Relaxed structures: I4/mmm BaO2(001) on F-43m InP(100)

5 cells of BaO2(001) on 4 of InP(100), with [2-10] along [01-1]; the film is strained by −1.8% and −1.8% in the plane and +1.1% along its normal. The learned potential PET-MAD placed the film on the substrate, for up to three pairs of terminations. DFT then relaxed up to 6 Å on each side of the interface, with the rest of the substrate held and the rest of the film rigid, and the same atoms of each slab alone.

The strained slab of I4/mmm BaO2(001) alone (30 Ba and 60 O atoms), relaxed in r2SCAN+rVV10:
90
Lattice="0 8.3241 0 -8.3241 0 0 0 0 32" pbc="T T F"
O -7.885 1.28 6.662
O -4.555 2.945 6.662
O -1.225 4.61 6.662
O -6.22 6.275 6.662
O -2.89 7.94 6.662
Ba -5.387 0.448 7.432
Ba -2.057 2.112 7.432
Ba -7.052 3.777 7.432
Ba -3.722 5.442 7.432
Ba -0.392 7.107 7.432
O -7.885 1.281 8.152
O -4.555 2.946 8.152
O -1.225 4.611 8.152
O -6.22 6.275 8.152
O -2.89 7.94 8.152
O -5.386 0.453 10.1
O -2.057 2.118 10.1
O -7.051 3.783 10.1
O -3.721 5.447 10.1
O -0.392 7.112 10.1
Ba -7.883 1.285 10.839
Ba -4.553 2.95 10.839
Ba -1.224 4.614 10.839
Ba -6.218 6.279 10.839
Ba -2.888 7.944 10.839
O -5.385 0.453 11.581
O -2.056 2.118 11.581
O -7.05 3.783 11.581
O -3.72 5.448 11.581
O -0.391 7.113 11.581
O -7.882 1.286 13.533
O -4.552 2.951 13.533
O -1.222 4.616 13.533
O -6.217 6.281 13.533
O -2.887 7.946 13.533
Ba -5.384 0.454 14.279
Ba -2.054 2.119 14.279
Ba -7.049 3.784 14.279
Ba -3.719 5.449 14.279
Ba -0.39 7.114 14.279
O -7.883 1.286 15.025
O -4.553 2.951 15.025
O -1.223 4.615 15.025
O -6.218 6.28 15.025
O -2.888 7.945 15.025
O -5.384 0.454 16.977
O -2.055 2.119 16.977
O -7.049 3.784 16.977
O -3.72 5.449 16.977
O -0.39 7.113 16.977
Ba -7.881 1.287 17.723
Ba -4.552 2.952 17.723
Ba -1.222 4.617 17.723
Ba -6.216 6.281 17.723
Ba -2.887 7.946 17.723
O -5.385 0.453 18.469
O -2.056 2.118 18.469
O -7.05 3.783 18.469
O -3.72 5.448 18.469
O -0.391 7.113 18.469
O -7.882 1.286 20.421
O -4.552 2.951 20.421
O -1.222 4.616 20.421
O -6.217 6.281 20.421
O -2.887 7.946 20.421
Ba -5.385 0.45 21.154
Ba -2.056 2.114 21.154
Ba -7.05 3.779 21.154
Ba -3.72 5.444 21.154
Ba -0.391 7.109 21.154
O -7.884 1.287 21.9
O -4.555 2.952 21.9
O -1.225 4.617 21.9
O -6.22 6.281 21.9
O -2.89 7.946 21.9
O -5.39 0.445 23.831
O -2.06 2.11 23.831
O -7.055 3.775 23.831
O -3.725 5.439 23.831
O -0.395 7.104 23.831
Ba -7.884 1.274 24.566
Ba -4.555 2.938 24.566
Ba -1.225 4.603 24.566
Ba -6.22 6.268 24.566
Ba -2.89 7.933 24.566
O -5.389 0.443 25.324
O -2.06 2.107 25.324
O -7.054 3.772 25.324
O -3.724 5.437 25.324
O -0.395 7.102 25.324

The interface (30 Ba, 32 In, 60 O and 32 P atoms), relaxed in r2SCAN+rVV10:
154
Lattice="0 8.3241 0 -8.3241 0 0 0 0 60.48" pbc="T T F"
P -4.158 2.026 7.649
P -8.32 6.188 7.649
In -5.768 2.087 9.471
In -2.56 2.091 9.482
In -1.606 6.25 9.471
In -6.722 6.253 9.482
P -6.248 0.008 10.883
P -2.081 0.005 10.88
P -6.243 4.167 10.88
P -2.086 4.17 10.883
In -0.003 0.025 12.378
In -0.002 4.137 12.374
In -4.165 4.187 12.378
In -4.164 8.3 12.374
P -4.162 2.081 13.843
P 0 2.081 13.843
P -4.162 6.243 13.843
P 0 6.243 13.843
In -6.243 2.081 15.314
In -2.081 2.081 15.314
In -6.243 6.243 15.314
In -2.081 6.243 15.314
P -6.243 0 16.785
P -2.081 0 16.785
P -6.243 4.162 16.785
P -2.081 4.162 16.785
In -4.162 0 18.257
In 0 0 18.257
In -4.162 4.162 18.257
In 0 4.162 18.257
P -4.162 2.081 19.729
P 0 2.081 19.729
P -4.162 6.243 19.729
P 0 6.243 19.729
In -6.243 2.081 21.2
In -2.081 2.081 21.2
In -6.243 6.243 21.2
In -2.081 6.243 21.2
P -6.243 0 22.672
P -2.081 0 22.672
P -6.243 4.162 22.672
P -2.081 4.162 22.672
In -4.162 0 24.143
In 0 0 24.143
In -4.162 4.162 24.143
In 0 4.162 24.143
P -4.162 2.081 25.615
P 0 2.081 25.615
P -4.162 6.243 25.615
P 0 6.243 25.615
In -6.231 2.074 27.068
In -2.099 2.071 27.126
In -6.261 6.237 27.105
In -2.065 6.251 27.093
P -6.129 0.016 28.555
P -6.278 4.13 28.564
P -2.095 4.185 28.613
P -1.962 8.3 28.632
In -8.137 0.47 30.036
In -0.007 3.666 30.026
In -4.207 4.612 29.987
In -4.047 7.823 30.005
P -4.81 6.233 31.696
P -0.03 2.07 31.86
O -4.082 2.041 34.103
O -0.756 3.73 34.148
O -2.406 7.041 34.15
O -7.404 0.353 34.153
O -5.783 5.355 34.162
Ba -1.59 1.217 34.878
Ba -6.582 2.852 34.869
Ba -3.255 4.55 34.862
Ba -8.243 6.207 34.946
Ba -4.899 7.866 34.896
O -7.405 0.36 35.639
O -4.082 2.046 35.595
O -0.76 3.722 35.633
O -5.74 5.352 35.646
O -2.403 7.046 35.638
O -1.579 1.208 37.575
O -6.575 2.871 37.575
O -3.243 4.538 37.575
O -8.236 6.201 37.58
O -4.91 7.866 37.576
Ba -7.406 0.377 38.319
Ba -4.076 2.042 38.304
Ba -0.748 3.702 38.317
Ba -5.739 5.366 38.321
Ba -2.413 7.034 38.317
O -1.579 1.207 39.057
O -6.574 2.872 39.057
O -3.244 4.537 39.057
O -8.239 6.201 39.057
O -4.909 7.866 39.057
O -7.405 0.375 41.009
O -4.076 2.04 41.009
O -0.746 3.705 41.009
O -5.741 5.369 41.009
O -2.411 7.034 41.009
Ba -1.578 1.208 41.755
Ba -6.573 2.873 41.755
Ba -3.243 4.538 41.755
Ba -8.237 6.202 41.755
Ba -4.908 7.867 41.755
O -7.406 0.374 42.501
O -4.077 2.039 42.501
O -0.747 3.704 42.501
O -5.741 5.369 42.501
O -2.412 7.034 42.501
O -1.579 1.207 44.453
O -6.573 2.872 44.453
O -3.244 4.537 44.453
O -8.238 6.202 44.453
O -4.908 7.867 44.453
Ba -7.405 0.376 45.199
Ba -4.075 2.04 45.199
Ba -0.746 3.705 45.199
Ba -5.74 5.37 45.199
Ba -2.41 7.035 45.199
O -1.579 1.207 45.945
O -6.574 2.872 45.945
O -3.244 4.537 45.945
O -8.239 6.201 45.945
O -4.909 7.866 45.945
O -7.405 0.375 47.897
O -4.076 2.04 47.897
O -0.746 3.705 47.897
O -5.741 5.369 47.897
O -2.411 7.034 47.897
Ba -1.579 1.203 48.631
Ba -6.574 2.868 48.631
Ba -3.244 4.533 48.631
Ba -8.239 6.197 48.631
Ba -4.909 7.862 48.631
O -7.408 0.376 49.377
O -4.079 2.04 49.377
O -0.749 3.705 49.377
O -5.743 5.37 49.377
O -2.414 7.035 49.377
O -1.584 1.198 51.307
O -6.579 2.863 51.307
O -3.249 4.528 51.307
O -8.243 6.193 51.307
O -4.914 7.858 51.307
Ba -7.408 0.362 52.043
Ba -4.079 2.027 52.043
Ba -0.749 3.692 52.043
Ba -5.743 5.357 52.043
Ba -2.414 7.021 52.043
O -1.583 1.196 52.801
O -6.578 2.861 52.801
O -3.248 4.526 52.801
O -8.243 6.19 52.801
O -4.913 7.855 52.801
